Relaxed structures: Fm-3m AgBr(100) on Fm-3m RbI(100)

8 cells of AgBr(100) on 5 of RbI(100), with [010] along [01-3]; the film is strained by +0.8% and +0.8% in the plane and −0.5% along its normal. The learned potential PET-MAD placed the film on the substrate, for up to three pairs of terminations. DFT then relaxed up to 6 Å on each side of the interface, with the rest of the substrate held and the rest of the film rigid, and the same atoms of each slab alone.

The interface (64 Ag, 64 Br, 25 I and 25 Rb atoms), relaxed in r2SCAN+rVV10:
178
Lattice="5.1726 10.3452 0 -10.3452 5.1726 0 0 0 51.2" pbc="T T F"
Rb 0.001 0.005 6.603
I -2.587 2.59 6.579
Rb -5.171 5.177 6.603
Rb 0.001 5.177 6.603
I -7.759 7.763 6.579
I -2.587 7.763 6.579
I 2.586 7.763 6.579
Rb -5.171 10.35 6.603
Rb 0.001 10.35 6.603
I -2.587 12.936 6.579
I -0.005 0.002 10.249
Rb -2.576 2.596 10.242
I -5.178 5.175 10.249
I -0.005 5.175 10.249
Rb -7.748 7.769 10.242
Rb -2.576 7.769 10.242
Rb 2.597 7.769 10.242
I -5.178 10.347 10.249
I -0.005 10.347 10.249
Rb -2.576 12.942 10.242
Rb 0 0 13.907
I -2.586 2.586 13.907
Rb -5.173 5.173 13.907
Rb 0 5.173 13.907
I -7.759 7.759 13.907
I -2.586 7.759 13.907
I 2.586 7.759 13.907
Rb -5.173 10.345 13.907
Rb 0 10.345 13.907
I -2.586 12.931 13.907
Rb -2.618 7.74 17.513
Rb 2.576 7.744 17.515
Rb -2.614 12.896 17.533
Rb -2.607 2.557 17.64
I -5.204 5.144 17.57
I -0.037 5.153 17.553
Rb -7.79 7.746 17.555
I -5.2 10.315 17.62
I -0.019 10.323 17.578
I 5.163 10.332 17.646
I -2.722 7.624 21.094
I 2.565 7.799 21.062
I -2.475 12.772 21.126
Rb -5.295 5.162 21.236
Rb -0.013 5.229 21.208
I -7.922 7.765 21.202
Rb -0.024 10.202 21.284
I -2.605 2.632 21.424
Rb -5.268 10.315 21.363
Rb -5.185 15.401 21.434
Ag -3.094 6.985 23.977
Ag -1.623 12.293 23.978
Ag -8.377 8.561 24.116
Ag -2.511 2.818 24.271
Br -5.291 4.079 24.445
Br 2.874 5.903 24.378
Br -5.589 7.86 24.391
Br -2.141 9.694 24.398
Br 1.477 10.345 24.392
Br 0.18 1.472 24.502
Br -0.973 5.478 24.455
Br -4.259 13.335 24.48
Ag 0.62 7.737 24.619
Ag -7.535 5.754 24.66
Ag 3.469 8.667 24.676
Ag -4.676 10.592 24.784
Br -2.495 2.765 27.065
Ag 0.057 1.429 27.341
Br 1.501 3.928 27.318
Ag -4.998 4.127 27.313
Ag -1.053 5.255 27.329
Ag 2.688 6.545 27.267
Br -3.589 6.654 27.32
Ag -6.224 7.835 27.266
Ag -2.383 9.254 27.268
Ag 1.318 10.595 27.299
Br -1.206 11.882 27.327
Ag -3.779 13.112 27.304
Br -7.63 5.333 27.381
Br 0.189 7.918 27.358
Br 3.925 9.203 27.404
Br -5.058 10.481 27.452
Br 0.16 1.445 30.17
Ag -2.426 2.738 30.17
Br -5.012 4.031 30.17
Ag 1.453 4.031 30.17
Ag -7.599 5.324 30.17
Br -1.133 5.324 30.17
Ag -3.719 6.617 30.17
Br 2.747 6.617 30.17
Br -6.305 7.911 30.17
Ag 0.16 7.911 30.17
Br -2.426 9.204 30.17
Ag 4.04 9.204 30.17
Ag -5.012 10.497 30.17
Br 1.454 10.497 30.17
Ag -1.133 11.79 30.17
Br -3.719 13.083 30.17
Ag 0.16 1.445 33.026
Br -2.426 2.738 33.026
Ag -5.012 4.031 33.026
Br 1.453 4.031 33.026
Br -7.599 5.324 33.026
Ag -1.133 5.324 33.026
Br -3.719 6.617 33.026
Ag 2.747 6.617 33.026
Ag -6.305 7.911 33.026
Br 0.16 7.911 33.026
Ag -2.426 9.204 33.026
Br 4.04 9.204 33.026
Br -5.012 10.497 33.026
Ag 1.454 10.497 33.026
Br -1.133 11.79 33.026
Ag -3.719 13.083 33.026
Br 0.16 1.445 35.882
Ag -2.426 2.738 35.882
Br -5.012 4.031 35.882
Ag 1.453 4.031 35.882
Ag -7.599 5.324 35.882
Br -1.133 5.324 35.882
Ag -3.719 6.617 35.882
Br 2.747 6.617 35.882
Br -6.305 7.911 35.882
Ag 0.16 7.911 35.882
Br -2.426 9.204 35.882
Ag 4.04 9.204 35.882
Ag -5.012 10.497 35.882
Br 1.454 10.497 35.882
Ag -1.133 11.79 35.882
Br -3.719 13.083 35.882
Ag 0.16 1.445 38.739
Br -2.426 2.738 38.739
Ag -5.012 4.031 38.739
Br 1.453 4.031 38.739
Br -7.599 5.324 38.739
Ag -1.133 5.324 38.739
Br -3.719 6.617 38.739
Ag 2.747 6.617 38.739
Ag -6.305 7.911 38.739
Br 0.16 7.911 38.739
Ag -2.426 9.204 38.739
Br 4.04 9.204 38.739
Br -5.012 10.497 38.739
Ag 1.454 10.497 38.739
Br -1.133 11.79 38.739
Ag -3.719 13.083 38.739
Br 0.169 1.452 41.539
Br -5.004 4.039 41.539
Br -1.125 5.332 41.539
Br 2.755 6.625 41.539
Br -6.297 7.918 41.539
Br -2.418 9.211 41.539
Br 1.462 10.505 41.539
Br -3.711 13.091 41.539
Ag -2.417 2.747 41.738
Ag 1.462 4.04 41.738
Ag -7.59 5.333 41.738
Ag -3.71 6.626 41.738
Ag 0.169 7.919 41.738
Ag 4.048 9.213 41.738
Ag -5.004 10.506 41.738
Ag -1.124 11.799 41.738
Ag 0.158 1.45 44.304
Ag -5.014 4.037 44.304
Ag -1.135 5.33 44.304
Ag 2.745 6.623 44.304
Ag -6.307 7.916 44.304
Ag -2.428 9.209 44.304
Ag 1.452 10.502 44.304
Ag -3.721 13.088 44.304
Br -2.429 2.743 44.581
Br 1.45 4.036 44.581
Br -7.602 5.33 44.581
Br -3.722 6.623 44.581
Br 0.157 7.916 44.581
Br 4.037 9.209 44.581
Br -5.015 10.502 44.581
Br -1.136 11.795 44.581

The strained slab of Fm-3m AgBr(100) alone (64 Ag and 64 Br atoms), relaxed in r2SCAN+rVV10:
128
Lattice="5.1726 10.3452 0 -10.3452 5.1726 0 0 0 33.6" pbc="T T F"
Br 0.404 2.107 6.644
Br -5.699 7.517 6.637
Br -2.184 9.869 6.645
Br 2.055 10.107 6.65
Br -4.423 3.639 6.655
Br -0.886 5.982 6.658
Br -7.012 11.389 6.661
Br -3.477 13.74 6.659
Ag -1.799 3.495 7.228
Ag -6.645 5.095 7.221
Ag 1.125 7.677 7.235
Ag -4.388 11.254 7.232
Ag -0.159 11.541 7.242
Ag -3.077 7.391 7.251
Ag -7.909 8.941 7.253
Ag 4.68 9.982 7.256
Ag -5.017 4.016 9.539
Ag -1.136 5.319 9.549
Ag 0.159 1.452 9.568
Ag 2.744 6.598 9.555
Ag -6.293 7.883 9.561
Ag -2.425 9.213 9.557
Ag 1.458 10.477 9.559
Ag -3.725 13.078 9.554
Br -2.388 2.54 9.778
Br 1.371 4.192 9.782
Br -7.683 5.487 9.779
Br -3.683 6.416 9.781
Br 0.074 8.075 9.781
Br 4.074 9.002 9.781
Br -4.973 10.294 9.78
Br -1.215 11.954 9.782
Br 0.161 1.431 12.58
Ag -2.426 2.724 12.58
Br -5.012 4.018 12.58
Ag 1.454 4.018 12.58
Ag -7.598 5.311 12.58
Br -1.133 5.311 12.58
Ag -3.719 6.604 12.58
Br 2.747 6.604 12.58
Br -6.305 7.897 12.58
Ag 0.161 7.897 12.58
Br -2.426 9.19 12.58
Ag 4.04 9.19 12.58
Ag -5.012 10.483 12.58
Br 1.454 10.483 12.58
Ag -1.133 11.777 12.58
Br -3.719 13.07 12.58
Ag 0.161 1.431 15.436
Br -2.426 2.724 15.436
Ag -5.012 4.018 15.436
Br 1.454 4.018 15.436
Br -7.598 5.311 15.436
Ag -1.133 5.311 15.436
Br -3.719 6.604 15.436
Ag 2.747 6.604 15.436
Ag -6.305 7.897 15.436
Br 0.161 7.897 15.436
Ag -2.426 9.19 15.436
Br 4.04 9.19 15.436
Br -5.012 10.483 15.436
Ag 1.454 10.483 15.436
Br -1.133 11.777 15.436
Ag -3.719 13.07 15.436
Br 0.161 1.431 18.293
Ag -2.426 2.724 18.293
Br -5.012 4.018 18.293
Ag 1.454 4.018 18.293
Ag -7.598 5.311 18.293
Br -1.133 5.311 18.293
Ag -3.719 6.604 18.293
Br 2.747 6.604 18.293
Br -6.305 7.897 18.293
Ag 0.161 7.897 18.293
Br -2.426 9.19 18.293
Ag 4.04 9.19 18.293
Ag -5.012 10.483 18.293
Br 1.454 10.483 18.293
Ag -1.133 11.777 18.293
Br -3.719 13.07 18.293
Ag 0.161 1.431 21.149
Br -2.426 2.724 21.149
Ag -5.012 4.018 21.149
Br 1.454 4.018 21.149
Br -7.598 5.311 21.149
Ag -1.133 5.311 21.149
Br -3.719 6.604 21.149
Ag 2.747 6.604 21.149
Ag -6.305 7.897 21.149
Br 0.161 7.897 21.149
Ag -2.426 9.19 21.149
Br 4.04 9.19 21.149
Br -5.012 10.483 21.149
Ag 1.454 10.483 21.149
Br -1.133 11.777 21.149
Ag -3.719 13.07 21.149
Br 0.169 1.439 23.949
Br -5.004 4.025 23.949
Br -1.124 5.318 23.949
Br 2.755 6.612 23.949
Br -6.297 7.905 23.949
Br -2.418 9.198 23.949
Br 1.462 10.491 23.949
Br -3.711 13.077 23.949
Ag -2.417 2.733 24.148
Ag 1.462 4.026 24.148
Ag -7.59 5.32 24.148
Ag -3.71 6.613 24.148
Ag 0.169 7.906 24.148
Ag 4.049 9.199 24.148
Ag -5.003 10.492 24.148
Ag -1.124 11.785 24.148
Ag 0.159 1.437 26.715
Ag -5.014 4.023 26.715
Ag -1.134 5.316 26.715
Ag 2.745 6.609 26.715
Ag -6.307 7.902 26.715
Ag -2.428 9.195 26.715
Ag 1.452 10.489 26.715
Ag -3.721 13.075 26.715
Br -2.429 2.73 26.991
Br 1.451 4.023 26.991
Br -7.601 5.316 26.991
Br -3.722 6.609 26.991
Br 0.157 7.902 26.991
Br 4.037 9.195 26.991
Br -5.015 10.489 26.991
Br -1.136 11.782 26.991
